Relaxed structures from a DFT study of one N2 molecule in fluorosilicate glass (SiOF) with 7% F (modelled as Si36F8O68)

They can include metastable forms, forms that only their symmetry keeps from distorting, and reference structures, such as a clean host or a free molecule. Many lattices were held, and may come from another functional. Learned potentials proposed many of the starting structures, and made any amorphous part.

A cell of the film with one added N2 (8 F, 2 N, 68 O and 36 Si atoms), relaxed in r2SCAN+rVV10:
114
Lattice="11.8931 -0.1358 -0.2051 -0.1372 11.8298 0.1637 -0.206 0.1629 12.0272" pbc="T T T"
F 10.095 0.415 0.02
O 5.916 3.307 0.071
O 11.15 3.735 0.12
Si 0.693 3.195 0.626
O 0.509 1.6 0.804
F 3.19 11.797 0.792
O 7.129 8.041 0.894
O 6.147 5.616 1.312
O 2.321 7.035 1.322
Si 5.611 4.093 1.446
O 4.022 4.065 1.789
O 1.335 3.875 1.925
Si 6.558 7.018 1.996
N 9.727 4.914 2.309
Si 3.362 11.453 2.318
O 4.259 10.117 2.444
O 6.434 3.363 2.629
O 5.222 7.657 2.628
Si 2.704 4.1 2.748
F 9.836 2.04 2.776
O 4.205 0.89 2.874
Si 2.051 6.978 2.91
O 1.918 11.174 2.952
O 11.65 0.313 3.104
N 10.46 4.803 3.138
O 7.667 6.803 3.155
O 0.471 7.177 3.192
Si 4.354 8.786 3.364
O 11.713 9.562 3.355
O 2.584 5.549 3.459
O 2.881 8.174 3.638
O 2.77 2.909 3.841
Si 10.54 1.162 3.884
Si 11.557 8.07 3.941
Si 0.601 11.067 3.861
O 9.995 7.697 4.021
Si 3.854 1.762 4.205
Si 6.558 3.027 4.19
O 7.634 1.87 4.434
Si 8.465 7.406 4.427
O 9.486 0.15 4.601
O 5.152 2.513 4.773
O 5.064 9.167 4.768
O 7.722 8.756 4.897
O 6.787 11.167 4.87
O 11.206 2.127 4.974
O 7.008 4.341 5
Si 7.988 0.476 5.133
O 3.327 0.755 5.328
Si 6.478 9.66 5.351
O 0.978 11.192 5.437
O 0.398 8.164 5.577
O 8.434 6.381 5.682
F 9.488 4.027 5.765
Si 8.152 4.835 6.014
Si 2.06 0.296 6.212
O 0.588 4.137 6.505
Si 0.055 2.608 6.562
O 7.93 0.612 6.736
O 1.312 1.615 6.736
F 6.357 9.612 6.929
Si 0.26 8.103 7.17
O 10.759 8.706 7.359
O 7.744 4.511 7.528
O 2.708 5.457 7.474
O 10.98 2.271 7.626
Si 1.103 5.174 7.62
O 0.265 6.548 7.582
O 2.473 11.287 7.619
F 11.28 11.191 7.783
O 1.489 8.84 7.914
O 5.216 4.752 8.14
O 8.869 10.412 8.21
Si 10.403 9.952 8.309
Si 8.089 11.839 8.36
Si 3.884 5.533 8.596
Si 2.3 10.059 8.624
F 9.329 6.851 8.702
Si 6.701 4.586 8.754
O 4.298 7.056 8.884
O 9.131 1.055 9.016
Si 10.412 2.029 9.098
O 0.872 4.506 9.084
O 3.765 9.562 9.06
O 6.735 11.647 9.211
O 6.76 3.259 9.672
O 9.961 3.444 9.741
O 7.125 5.867 9.666
O 10.847 9.664 9.831
Si 4.236 8.285 9.921
O 3.311 4.872 9.973
Si 8.514 6.62 10.038
O 1.489 10.502 9.951
O 11.457 1.291 10.108
Si 1.754 4.775 10.413
O 5.665 8.525 10.589
O 8.23 8.062 10.683
Si 6.42 11.642 10.799
Si 0.299 10.016 10.924
O 9.402 5.689 11.01
F 4.87 11.386 10.968
O 1.269 6.167 11.085
O 3.176 7.985 11.104
Si 6.925 2.831 11.236
Si 9.663 4.101 11.195
O 6.896 1.22 11.331
O 1.525 3.568 11.432
Si 7.002 8.808 11.431
O 7.219 10.413 11.499
Si 11.41 0.66 11.605
O 0.679 8.649 11.681
O 8.336 3.399 11.804
Si 1.81 7.506 11.805
O 0.01 11.152 12.03

A cell of the film with one added N2 (8 F, 2 N, 68 O and 36 Si atoms), relaxed in r2SCAN+rVV10:
114
Lattice="11.8931 -0.1358 -0.2051 -0.1372 11.8298 0.1637 -0.206 0.1629 12.0272" pbc="T T T"
F 10.069 0.418 0
O 5.884 3.294 0.035
O 11.094 3.795 0.191
Si 0.635 3.238 0.672
O 0.449 1.641 0.824
O 7.108 7.988 0.817
F 3.156 11.773 0.811
N 10.218 8.151 0.969
N 9.907 9.202 1.16
O 6.114 5.588 1.307
O 2.335 7.02 1.33
Si 5.58 4.063 1.42
O 3.99 4.028 1.756
O 1.298 3.891 1.973
Si 6.582 6.986 1.959
Si 3.356 11.421 2.332
O 4.268 10.091 2.429
O 6.401 3.319 2.596
Si 2.699 4.082 2.749
O 5.296 7.658 2.657
F 9.891 2.106 2.786
O 4.203 0.855 2.886
Si 2.091 6.959 2.924
O 1.926 11.129 2.996
O 11.656 0.303 3.098
O 7.757 6.751 3.054
O 0.518 7.155 3.238
Si 4.393 8.775 3.368
O 11.718 9.54 3.421
O 2.635 5.532 3.465
O 2.931 8.146 3.649
O 2.77 2.886 3.834
Si 10.564 1.183 3.877
Si 0.597 11.057 3.893
Si 11.592 8.036 3.987
O 10.043 7.611 4.058
Si 3.851 1.74 4.207
Si 6.545 3.015 4.163
O 7.642 1.883 4.429
Si 8.483 7.379 4.364
O 9.5 0.177 4.584
O 7.745 8.766 4.728
O 5.154 2.486 4.767
O 5.088 9.187 4.77
O 6.971 4.351 4.946
O 6.815 11.174 4.875
O 11.233 2.126 4.984
Si 8.007 0.492 5.129
O 3.314 0.755 5.342
Si 6.532 9.648 5.303
O 0.95 11.222 5.47
O 0.427 8.146 5.625
F 9.467 4.087 5.683
O 8.341 6.41 5.658
Si 8.108 4.85 5.966
Si 2.049 0.317 6.236
O 0.552 4.159 6.521
Si 0.05 2.62 6.582
O 7.958 0.623 6.733
O 1.319 1.642 6.774
F 6.494 9.526 6.88
Si 0.248 8.11 7.215
O 10.747 8.725 7.379
O 7.709 4.489 7.476
O 2.678 5.443 7.487
O 10.958 2.286 7.635
Si 1.073 5.18 7.647
O 0.244 6.56 7.641
O 2.467 11.302 7.634
F 11.3 11.207 7.81
O 1.462 8.859 7.968
O 5.184 4.729 8.144
Si 8.23 0.034 8.203
Si 10.418 9.973 8.338
O 8.889 10.444 8.251
Si 3.855 5.514 8.605
Si 2.295 10.08 8.644
Si 6.685 4.573 8.721
F 9.346 6.794 8.673
O 4.264 7.041 8.875
O 9.108 1.095 9.034
O 3.758 9.56 9.048
Si 10.403 2.051 9.115
O 0.842 4.503 9.106
O 6.725 11.657 9.193
O 6.768 3.253 9.65
O 7.113 5.864 9.616
O 9.971 3.462 9.78
Si 4.222 8.277 9.901
O 10.881 9.674 9.854
O 3.283 4.867 9.99
Si 8.5 6.614 9.996
O 1.516 10.548 9.981
O 11.453 1.299 10.111
Si 1.722 4.793 10.432
O 5.664 8.525 10.526
O 8.217 8.077 10.596
Si 6.408 11.64 10.781
Si 0.329 10.053 10.95
O 9.353 5.706 11.018
F 4.856 11.392 10.952
O 1.257 6.209 11.07
O 3.196 7.987 11.116
Si 6.909 2.826 11.216
Si 9.634 4.124 11.223
O 6.892 1.216 11.315
Si 6.991 8.799 11.374
O 1.467 3.617 11.478
O 7.201 10.404 11.475
Si 11.391 0.683 11.614
O 0.725 8.697 11.718
O 8.302 3.412 11.811
Si 1.825 7.522 11.818
O 0.02 11.189 12.051

A cell of the film with one added N2 (8 F, 2 N, 68 O and 36 Si atoms), relaxed in r2SCAN+rVV10:
114
Lattice="11.8931 -0.1358 -0.2051 -0.1372 11.8298 0.1637 -0.206 0.1629 12.0272" pbc="T T T"
F 10.114 0.348 -0.021
O 5.897 3.231 -0.01
O 11.109 3.714 0.149
Si 0.661 3.18 0.617
F 3.18 11.747 0.72
O 0.504 1.58 0.758
O 7.181 7.939 0.791
O 6.123 5.543 1.226
O 2.345 6.949 1.265
Si 5.594 4.017 1.367
O 4.005 3.981 1.712
O 1.317 3.836 1.92
Si 6.59 6.933 1.899
Si 3.356 11.385 2.243
O 4.263 10.053 2.35
O 6.418 3.291 2.552
O 5.289 7.619 2.556
F 9.895 2.075 2.75
Si 2.712 4.035 2.702
O 4.198 0.817 2.807
Si 2.09 6.907 2.857
O 1.915 11.096 2.882
O 11.651 0.26 3.026
O 7.723 6.668 3.029
O 0.514 7.1 3.158
Si 4.391 8.732 3.281
O 11.707 9.493 3.284
O 2.637 5.486 3.415
O 2.928 8.106 3.567
Si 10.57 1.135 3.825
O 2.779 2.841 3.79
Si 0.591 11.003 3.786
O 10.028 7.574 3.943
Si 11.577 7.999 3.88
Si 3.857 1.685 4.142
Si 6.554 2.962 4.115
Si 8.484 7.312 4.307
O 7.646 1.823 4.37
O 9.508 0.123 4.528
O 5.161 2.425 4.708
O 7.74 8.689 4.7
O 5.089 9.134 4.684
O 6.828 11.11 4.796
O 11.252 2.06 4.938
O 6.982 4.287 4.918
Si 8.012 0.431 5.068
Si 6.527 9.591 5.238
O 3.323 0.682 5.264
O 0.961 11.14 5.364
O 0.398 8.138 5.527
F 9.482 4 5.632
O 8.396 6.337 5.601
Si 8.136 4.783 5.92
Si 2.058 0.218 6.147
Si 0.085 2.541 6.532
O 0.632 4.063 6.457
O 7.95 0.553 6.673
O 1.327 1.529 6.715
F 6.461 9.492 6.816
Si 0.264 8.042 7.119
O 10.773 8.65 7.334
O 7.742 4.439 7.435
O 2.722 5.407 7.439
O 0.264 6.479 7.495
O 2.486 11.184 7.529
O 10.994 2.243 7.59
Si 1.118 5.117 7.568
F 11.315 11.135 7.736
O 1.501 8.751 7.879
O 5.216 4.672 8.111
O 8.903 10.377 8.176
Si 10.433 9.907 8.276
Si 8.105 11.796 8.305
Si 3.893 5.472 8.566
Si 2.318 9.98 8.562
Si 6.721 4.522 8.681
F 9.41 6.721 8.653
O 4.322 6.99 8.848
O 9.127 1.033 8.958
O 0.869 4.467 9.037
O 3.787 9.496 8.996
Si 10.418 1.994 9.06
O 6.75 11.584 9.153
N 2.87 1.604 9.548
N 3.976 1.724 9.558
O 6.817 3.208 9.612
O 7.149 5.821 9.566
O 9.978 3.399 9.735
O 10.883 9.627 9.798
O 3.302 4.831 9.945
Si 4.267 8.231 9.87
O 1.523 10.45 9.889
Si 8.542 6.551 9.964
O 11.458 1.241 10.06
Si 1.737 4.759 10.369
O 5.706 8.479 10.511
O 8.271 8.014 10.566
Si 6.452 11.564 10.745
Si 0.34 9.989 10.882
O 9.369 5.632 10.998
O 1.267 6.177 10.992
F 4.915 11.254 10.954
O 3.221 7.946 11.071
Si 6.926 2.762 11.174
Si 9.646 4.047 11.186
O 6.903 1.152 11.269
Si 7.051 8.744 11.344
O 1.479 3.587 11.418
O 7.281 10.347 11.434
Si 11.427 0.624 11.56
O 0.731 8.64 11.666
O 8.32 3.332 11.783
Si 1.843 7.476 11.757
O 0.061 11.132 11.982

A cell of the film with one added N2 (8 F, 2 N, 68 O and 36 Si atoms), relaxed in r2SCAN+rVV10:
114
Lattice="11.8931 -0.1358 -0.2051 -0.1372 11.8298 0.1637 -0.206 0.1629 12.0272" pbc="T T T"
F 10.061 0.428 0.041
O 5.864 3.37 0.079
O 11.072 3.851 0.265
F 3.334 0.177 0.664
Si 0.615 3.282 0.712
O 0.428 1.685 0.85
O 7.195 8.083 0.864
O 6.085 5.704 1.278
O 2.246 7.055 1.303
Si 5.563 4.178 1.446
O 3.978 4.149 1.805
O 1.302 3.901 2.014
Si 6.562 7.087 1.96
Si 3.358 11.588 2.337
O 4.248 10.242 2.402
O 6.406 3.472 2.626
O 5.257 7.806 2.576
F 9.87 2.172 2.838
Si 2.684 4.181 2.794
O 4.204 0.992 2.947
Si 2.008 7.06 2.893
O 1.914 11.269 2.952
O 11.667 0.413 3.146
O 7.663 6.795 3.115
O 0.437 7.27 3.202
Si 4.341 8.901 3.305
O 11.704 9.657 3.391
O 2.529 5.642 3.474
O 2.873 8.266 3.557
Si 10.54 1.24 3.924
O 2.803 3.03 3.923
Si 0.611 11.155 3.883
O 9.96 7.766 4.001
Si 11.521 8.157 3.953
Si 6.607 3.057 4.158
O 7.595 1.81 4.289
Si 3.884 1.878 4.277
Si 8.435 7.433 4.391
O 9.493 0.191 4.601
O 5.001 9.274 4.734
O 5.202 2.623 4.815
O 7.643 8.763 4.826
N 4.948 5.841 4.894
O 6.788 11.177 4.936
O 7.242 4.274 4.974
Si 7.986 0.504 5.119
O 11.169 2.18 5.054
O 3.355 0.884 5.411
Si 6.431 9.669 5.351
O 1.025 11.274 5.45
O 0.338 8.234 5.6
O 8.405 6.449 5.679
N 4.971 6.516 5.777
F 9.667 4.232 5.936
Si 8.238 4.896 6.054
Si 2.077 0.379 6.252
O 0.602 4.197 6.518
Si 0.048 2.677 6.619
O 7.936 0.744 6.717
O 1.295 1.671 6.791
F 6.317 9.545 6.923
Si 0.226 8.169 7.195
O 10.729 8.77 7.412
O 7.714 4.571 7.532
O 2.692 5.51 7.527
Si 1.084 5.235 7.645
O 0.251 6.612 7.599
O 2.484 11.351 7.647
O 10.986 2.383 7.697
F 11.286 11.263 7.759
O 1.461 8.914 7.921
Si 8.215 0.135 8.183
O 5.183 4.774 8.203
O 8.863 10.539 8.191
Si 10.389 10.054 8.317
Si 2.29 10.115 8.639
Si 3.854 5.561 8.664
F 9.377 6.818 8.736
Si 6.688 4.643 8.772
O 9.1 1.179 9.026
O 4.273 7.076 8.968
O 0.829 4.551 9.098
O 3.749 9.594 9.065
Si 10.397 2.128 9.155
O 6.722 11.751 9.193
O 6.777 3.326 9.701
O 7.111 5.938 9.662
O 9.962 3.526 9.846
O 10.819 9.808 9.85
O 3.258 4.888 10.025
Si 8.504 6.674 10.048
Si 4.211 8.338 9.959
O 1.483 10.566 9.966
O 11.426 1.346 10.145
Si 1.689 4.838 10.437
O 8.223 8.15 10.612
O 5.641 8.582 10.622
Si 6.402 11.714 10.78
Si 0.282 10.11 10.938
F 4.852 11.445 10.941
O 1.223 6.27 11.029
O 9.329 5.766 11.095
O 3.143 8.081 11.145
O 6.862 1.282 11.344
Si 6.891 2.894 11.267
Si 9.616 4.181 11.292
Si 7.009 8.876 11.408
O 1.415 3.679 11.495
O 7.209 10.483 11.469
Si 11.378 0.722 11.643
O 0.63 8.727 11.683
Si 1.76 7.582 11.795
O 8.286 3.461 11.876
O 0.027 11.236 12.064

A cell of the film with one added N2 (8 F, 2 N, 68 O and 36 Si atoms), relaxed in r2SCAN+rVV10:
114
Lattice="12.0532 0.0236 -0.2607 0.0233 12.0602 -0.1696 -0.2632 -0.1715 11.6149" pbc="T T T"
O 5.7 3.692 -0.164
Si 4.099 11.307 -0.069
N 0.15 11.606 -0.031
O 10.869 2.602 0.099
O 3.194 7.347 0.07
O 8.953 0.834 0.449
O 11.064 8.527 0.45
O 5.596 11.082 0.527
O 7.078 7.172 0.658
O 3.514 2.598 0.92
Si 4.692 3.711 1.085
O 3.149 0.042 1.158
Si 9.87 1.935 1.2
O 4.029 5.151 1.232
Si 3.358 6.586 1.478
O 8.844 3.003 1.845
Si 2.941 1.448 1.913
Si 10.669 8.424 2.009
O 1.873 6.485 2.08
Si 7.853 7.043 2.071
Si 6.079 11.26 2.05
O 1.387 1.652 2.245
O 8.378 5.528 2.222
O 9.11 8.046 2.156
F 7.444 10.498 2.245
O 10.801 1.3 2.337
O 5.532 3.307 2.425
O 6.269 0.755 2.59
O 4.304 7.353 2.55
O 11.561 7.264 2.705
O 10.977 9.87 2.662
Si 8.885 4.193 2.935
O 4.915 10.614 2.95
Si 0.203 1.338 3.296
O 3.833 1.501 3.287
Si 5.403 1.939 3.294
O 6.825 7.343 3.278
O 10.401 4.343 3.443
Si 0.931 6.594 3.375
Si 5.31 7.336 3.82
O 0.44 11.935 3.771
Si 11.501 10.737 3.918
O 0.792 5.093 3.95
O 7.967 3.842 4.223
O 2.708 9.826 4.231
Si 11.749 4.09 4.275
Si 4.301 10.073 4.324
O 0.185 2.534 4.393
O 1.61 7.492 4.534
O 5.026 8.673 4.688
O 10.229 11.379 4.674
O 6.019 2.17 4.77
O 5.06 6.089 4.835
O 8.572 1.383 4.986
Si 7.53 2.608 5.151
Si 1.683 8.975 5.17
O 0.259 9.726 5.163
F 7.423 10.054 5.518
O 4.567 11.159 5.479
Si 9.586 0.431 5.81
O 11.526 4.45 5.839
F 11.338 7.041 6.04
F 10.727 1.332 6.431
Si 4.784 5.893 6.418
O 3.673 4.711 6.645
F 7.544 3.037 6.67
O 2.182 8.882 6.701
Si 11.863 5.73 6.76
O 8.847 11.765 6.856
Si 7.643 10.701 6.95
O 4.192 7.23 7.088
Si 4.747 11.193 7.076
O 6.141 5.514 7.193
O 1.396 5.898 7.263
O 6.309 11.499 7.384
Si 3.404 8.494 7.684
O 3.775 0.299 7.817
Si 2.51 4.835 7.759
O 4.406 9.765 7.753
O 8.011 9.512 7.975
O 1.724 3.466 8.096
O 8.508 5.57 8.245
O 11.146 5.563 8.175
Si 6.943 5.317 8.575
F 3.212 5.328 9.098
Si 9.854 5.506 9.126
O 11.725 2.422 9.25
O 6.694 3.841 9.177
O 2.901 8.158 9.18
Si 3.617 0.981 9.269
O 4.54 2.306 9.315
Si 1.237 2.732 9.455
Si 8.418 9.712 9.536
O 2.081 1.375 9.576
O 9.29 1.525 9.645
O 6.519 6.382 9.707
O 9.985 9.369 9.753
O 9.841 4.13 9.946
O 8.079 11.249 9.865
Si 10.38 2.627 10.117
Si 5.883 2.794 10.08
O 9.945 6.741 10.167
F 0.134 8.03 10.177
O 4.065 -0.094 10.368
O 6.779 1.487 10.398
Si 8.184 0.708 10.519
Si 10.715 8.126 10.488
O 7.607 8.703 10.475
N 0.277 11.257 10.557
F 1.535 3.713 10.668
Si 3.471 8.308 10.685
O 5.078 8.263 10.696
Si 6.513 7.567 10.792
O 3.058 9.763 11.255

A cell of the film with one added N2 (8 F, 2 N, 68 O and 36 Si atoms), relaxed in r2SCAN+rVV10:
114
Lattice="12.0532 0.0236 -0.2607 0.0233 12.0602 -0.1696 -0.2632 -0.1715 11.6149" pbc="T T T"
O 5.669 3.705 -0.172
Si 4.094 11.298 -0.069
O 10.88 2.587 0.108
O 3.21 7.343 0.068
O 8.949 0.836 0.453
O 11.065 8.524 0.461
O 5.587 11.058 0.533
O 7.075 7.181 0.65
O 3.5 2.585 0.92
Si 4.67 3.706 1.085
O 3.144 0.024 1.165
Si 9.873 1.929 1.206
O 3.997 5.139 1.248
Si 3.348 6.586 1.478
Si 2.934 1.432 1.914
O 8.857 3.004 1.851
Si 10.661 8.424 2.018
Si 6.08 11.254 2.049
O 1.853 6.506 2.06
Si 7.846 7.044 2.065
O 8.377 5.529 2.211
O 9.101 8.051 2.158
F 7.452 10.503 2.238
O 10.801 1.273 2.335
O 1.379 1.629 2.251
O 5.521 3.303 2.419
O 6.265 0.754 2.572
O 4.292 7.342 2.559
O 11.545 7.258 2.715
O 10.972 9.868 2.677
Si 8.882 4.2 2.936
O 4.931 10.613 2.969
Si 0.197 1.328 3.306
O 3.829 1.496 3.287
Si 5.398 1.933 3.286
O 6.816 7.335 3.271
Si 0.921 6.59 3.363
O 10.393 4.355 3.459
Si 5.305 7.326 3.823
O 0.432 11.931 3.796
O 0.793 5.082 3.922
Si 11.497 10.728 3.939
O 7.954 3.847 4.215
O 2.711 9.811 4.221
Si 11.75 4.094 4.272
Si 4.303 10.065 4.333
O 0.173 2.534 4.39
O 1.606 7.476 4.527
O 5.026 8.662 4.694
O 10.228 11.364 4.705
O 6.019 2.162 4.76
O 5.062 6.078 4.838
O 8.58 1.385 4.955
Si 7.531 2.603 5.137
Si 1.69 8.958 5.16
O 0.267 9.712 5.17
F 7.413 10.074 5.528
O 4.55 11.145 5.496
Si 9.58 0.441 5.809
O 11.549 4.461 5.836
F 11.355 7.05 6.07
F 10.718 1.357 6.415
Si 4.798 5.881 6.424
F 7.55 3.019 6.659
O 3.688 4.7 6.66
O 2.196 8.855 6.686
Si 11.882 5.731 6.772
O 8.813 11.812 6.858
Si 7.634 10.723 6.96
O 4.212 7.218 7.099
Si 4.729 11.185 7.093
O 6.162 5.505 7.188
O 1.416 5.895 7.276
O 6.289 11.496 7.405
Si 3.407 8.477 7.686
O 3.749 0.287 7.832
Si 2.524 4.827 7.773
O 4.397 9.756 7.77
O 8.033 9.535 7.976
O 1.728 3.462 8.108
N -0.125 10.978 8.104
O 8.528 5.546 8.246
O 11.165 5.546 8.185
Si 6.959 5.311 8.573
N 0.853 10.806 8.606
F 3.226 5.314 9.114
Si 9.87 5.511 9.135
O 6.692 3.842 9.182
O 2.891 8.133 9.175
Si 3.609 0.981 9.281
O 4.537 2.304 9.303
O 11.719 2.422 9.252
Si 1.231 2.736 9.469
Si 8.424 9.735 9.542
O 2.077 1.382 9.605
O 9.272 1.555 9.655
O 6.545 6.389 9.697
O 9.992 9.408 9.783
O 8.067 11.269 9.863
O 9.865 4.151 9.985
Si 10.382 2.636 10.131
Si 5.869 2.801 10.082
O 9.949 6.771 10.146
F 0.136 8.061 10.18
O 4.073 -0.082 10.384
O 6.765 1.499 10.42
Si 8.172 0.725 10.526
Si 10.718 8.15 10.495
O 7.61 8.717 10.471
F 1.515 3.727 10.677
Si 3.473 8.301 10.674
O 5.08 8.26 10.67
Si 6.52 7.574 10.78
O 3.056 9.758 11.234

A cell of the film with one added N2 (8 F, 2 N, 68 O and 36 Si atoms), relaxed in r2SCAN+rVV10:
114
Lattice="12.0532 0.0236 -0.2607 0.0233 12.0602 -0.1696 -0.2632 -0.1715 11.6149" pbc="T T T"
O 5.657 3.725 -0.158
Si 4.085 11.292 -0.05
O 10.879 2.603 0.133
O 3.203 7.329 0.081
O 8.949 0.85 0.478
O 11.067 8.52 0.484
O 5.581 11.06 0.549
O 7.09 7.176 0.662
O 3.504 2.576 0.931
Si 4.664 3.706 1.103
O 3.132 0.019 1.181
Si 9.874 1.941 1.232
O 3.977 5.131 1.284
Si 3.338 6.585 1.498
Si 2.933 1.428 1.929
O 8.861 3.014 1.883
Si 10.66 8.433 2.042
O 1.844 6.521 2.083
Si 7.851 7.05 2.084
Si 6.076 11.253 2.066
O 8.39 5.54 2.241
O 9.099 8.064 2.181
O 1.381 1.636 2.271
F 7.444 10.493 2.253
O 10.805 1.282 2.358
O 5.522 3.298 2.43
O 6.269 0.751 2.591
O 4.289 7.347 2.57
O 11.54 7.27 2.748
O 10.97 9.88 2.694
Si 8.883 4.208 2.969
O 4.923 10.617 2.985
Si 0.201 1.336 3.328
O 3.831 1.491 3.3
Si 5.4 1.93 3.3
O 6.812 7.34 3.283
Si 0.917 6.599 3.39
O 10.389 4.358 3.507
Si 5.302 7.331 3.834
O 0.435 11.938 3.817
O 0.791 5.089 3.945
Si 11.496 10.737 3.959
O 7.943 3.858 4.241
O 2.708 9.818 4.247
Si 11.756 4.098 4.304
O 0.18 2.54 4.414
Si 4.301 10.069 4.352
O 1.607 7.482 4.554
O 5.024 8.665 4.707
O 10.229 11.376 4.726
O 6.016 2.162 4.776
O 5.057 6.082 4.849
O 8.581 1.397 4.973
Si 7.524 2.608 5.157
Si 1.686 8.966 5.185
O 0.261 9.717 5.188
O 4.555 11.148 5.515
F 7.414 10.081 5.553
Si 9.58 0.453 5.829
O 11.57 4.463 5.87
F 11.367 7.053 6.09
F 10.715 1.371 6.437
Si 4.794 5.888 6.435
F 7.536 3.018 6.682
O 3.686 4.705 6.674
O 2.189 8.867 6.713
Si 11.893 5.738 6.803
O 8.811 11.824 6.877
Si 7.634 10.734 6.983
O 4.204 7.224 7.107
Si 4.728 11.188 7.112
O 6.16 5.517 7.198
O 1.424 5.907 7.317
O 6.287 11.504 7.427
Si 3.404 8.481 7.705
O 3.744 0.288 7.85
Si 2.533 4.831 7.797
O 4.397 9.758 7.789
O 8.036 9.549 8.001
O 1.734 3.468 8.132
N -0.094 10.999 8.136
O 11.164 5.559 8.211
O 8.527 5.542 8.256
Si 6.956 5.319 8.584
N 0.859 10.816 8.679
F 3.252 5.308 9.134
O 6.678 3.852 9.195
Si 9.864 5.521 9.153
O 2.895 8.13 9.194
Si 3.602 0.978 9.301
O 4.532 2.3 9.328
O 11.719 2.438 9.277
Si 1.233 2.743 9.492
O 2.071 1.383 9.624
Si 8.419 9.751 9.569
O 9.272 1.569 9.68
O 6.554 6.403 9.706
O 9.986 9.425 9.818
O 8.062 11.286 9.887
O 9.863 4.166 10.011
Si 5.861 2.812 10.101
Si 10.381 2.651 10.156
O 9.931 6.787 10.158
F 0.125 8.064 10.196
O 4.061 -0.092 10.399
O 6.765 1.518 10.449
Si 10.71 8.158 10.518
O 7.6 8.735 10.494
Si 8.171 0.741 10.552
F 1.526 3.73 10.701
Si 3.47 8.293 10.696
O 5.077 8.252 10.701
Si 6.523 7.579 10.799
O 3.053 9.748 11.261

A cell of the film with one added N2 (8 F, 2 N, 68 O and 36 Si atoms), relaxed in r2SCAN+rVV10:
114
Lattice="12.0532 0.0236 -0.2607 0.0233 12.0602 -0.1696 -0.2632 -0.1715 11.6149" pbc="T T T"
Si 4.1 11.255 -0.074
O 3.187 7.303 0.031
O 10.918 2.591 0.137
O 11.068 8.528 0.444
O 8.94 0.892 0.473
O 5.582 10.992 0.543
O 7.123 7.117 0.575
O 3.475 2.54 0.902
O 3.162 12.036 0.985
Si 4.617 3.689 1.07
Si 9.888 1.959 1.23
O 3.908 5.101 1.269
Si 3.292 6.57 1.456
Si 2.919 1.385 1.901
O 8.907 3.062 1.878
O 1.787 6.544 2.018
Si 7.844 7.057 2.021
Si 10.64 8.446 1.999
O 9.071 8.099 2.102
Si 6.067 11.237 2.056
O 1.368 1.573 2.254
O 8.417 5.573 2.264
F 7.436 10.49 2.279
O 10.792 1.277 2.364
O 5.491 3.287 2.389
O 6.253 0.748 2.532
O 4.237 7.332 2.531
O 11.493 7.269 2.719
O 10.965 9.884 2.663
Si 8.889 4.232 2.989
O 4.907 10.634 2.985
O 6.765 7.373 3.176
Si 0.192 1.321 3.328
O 3.818 1.465 3.27
Si 5.382 1.917 3.256
Si 0.881 6.606 3.341
O 10.363 4.373 3.606
Si 5.273 7.328 3.775
O 0.399 11.935 3.847
O 0.776 5.09 3.881
Si 11.465 10.719 3.954
O 7.897 3.863 4.215
O 2.683 9.823 4.228
Si 11.779 4.105 4.309
Si 4.277 10.066 4.339
O 0.196 2.548 4.388
O 1.584 7.481 4.503
O 5.999 2.138 4.733
O 4.995 8.652 4.665
O 10.18 11.337 4.714
O 5.071 6.069 4.788
O 8.576 1.405 4.917
Si 7.501 2.599 5.12
N 9.255 8.103 5.136
Si 1.665 8.955 5.16
O 0.236 9.699 5.179
F 7.328 10.154 5.549
O 4.531 11.129 5.516
N 8.577 7.337 5.572
Si 9.552 0.45 5.787
O 11.69 4.47 5.883
F 11.541 7.065 6.166
F 10.714 1.341 6.385
Si 4.835 5.867 6.379
O 3.751 4.663 6.641
F 7.51 2.981 6.652
O 2.193 8.833 6.678
O 8.765 11.872 6.854
Si 7.586 10.787 6.984
O 6.218 5.514 7.12
Si -0.045 5.693 7.113
O 4.228 7.193 7.058
Si 4.691 11.169 7.113
O 1.533 5.864 7.405
O 6.236 11.536 7.453
Si 3.412 8.437 7.661
Si 2.643 4.763 7.814
O 4.397 9.721 7.769
O 3.678 0.241 7.857
O 8.016 9.595 7.983
O 1.823 3.409 8.139
O 8.578 5.469 8.217
O 11.222 5.523 8.228
Si 6.993 5.317 8.518
F 3.413 5.211 9.133
Si 9.899 5.51 9.139
O 2.903 8.074 9.147
O 6.644 3.88 9.164
Si 3.599 0.952 9.303
O 4.533 2.272 9.28
O 11.743 2.46 9.271
Si 1.266 2.724 9.501
O 6.619 6.453 9.595
Si 8.412 9.788 9.551
O 2.074 1.348 9.674
O 9.29 1.603 9.679
O 9.978 9.449 9.784
O 8.071 11.325 9.874
Si 5.84 2.826 10.065
O 9.903 4.188 10.05
O 9.923 6.813 10.097
Si 10.413 2.666 10.165
F 0.12 8.084 10.152
O 4.105 -0.101 10.397
O 6.773 1.558 10.429
Si 8.177 0.781 10.542
Si 10.707 8.179 10.475
O 7.585 8.78 10.48
Si 3.472 8.258 10.647
F 1.56 3.738 10.688
Si 6.544 7.577 10.737
O 5.077 8.205 10.668
O 3.06 9.725 11.189
O 5.336 3.559 11.415
